Crystal record: CsNaVF2Br4 (I-4m2)

This crystal was derived from Rb2VF2Br4 (I4/mmm; itself a constructed crystal) by replacing 50% of the Rb by Cs in an ordered pattern, then replacing Rb by Na.

Method
Structure relaxed by HSE06 in the program VASP. Relaxed separately: r2SCAN (VASP) and the machine-learned potential SevenNet-0.

Computing times, on virtual CPUs of a shared Intel Xeon server
Method | k-points | One run
HSE06 (VASP) | 2×2×2 | 5.4 min on 8 CPUs
r2SCAN (VASP) | 5×5×5 | 4.7 min on 16 CPUs
MS2 (VASP) | 5×5×5 | 13 min on 6 CPUs
SevenNet-0 | n/a | under 1 s on 1 CPU
One run is the wall time to compute the 9-atom cell from scratch, at fixed geometry with those k-points, plus any analysis of its bands, orbitals and charges, which differs between methods. Semilocal runs correct the energies, forces and stresses of HSE06 (VASP) for a coarse k-mesh, and a single run's time leaves them out.

A machine-learned potential finds that this structure, once disturbed, distorts and gains at least 39 meV per atom. The formation energy's elemental references include the Br2 molecule. The HSE06 k-mesh is coarse, which can put its gap about 0.05 eV off. The spins were started parallel, and another order may lie lower.

Properties
Property | HSE06 | r2SCAN | SevenNet-0
Band gap (eV) | 2.59 | 1.18 | n/a
Formation energy (eV/atom) | −1.972 | −2.048 | n/a
Spin moment per atom (μB) | 0.11 | 0.11 | n/a
Volume per atom (Å³) | 30.47 | 29.36 | 30.68
Harmonic-mean hole mass (m_e) | 1.26 | 3.75 | n/a

In HSE06 the conduction edge is mainly V d. PBEsol in the program VASP disagrees on the band gap, giving 0.49 eV. PBEsol+DMFT in the program w2dynamics has no result, as its self-consistent loop didn't settle.

Stability
At 0 K, SevenNet-0 finds it unstable, with imaginary vibration at the zone centre (down to 74i cm⁻¹).

Structure
The crystal is tetragonal (I-4m2). Its primitive cell in extended XYZ format, in Å:
9
Lattice="-3.8206 3.8206 4.6968 3.8206 -3.8206 4.6968 3.8206 3.8206 -4.6968" pbc="T T T"
F 0 0 1.759
F 0 0 7.635
V 0 0 0
Br 1.783 1.783 0
Br 2.038 2.038 4.697
Br 2.038 -2.038 4.697
Br -2.038 2.038 4.697
Cs 0 3.821 2.348
Na 3.821 0 2.348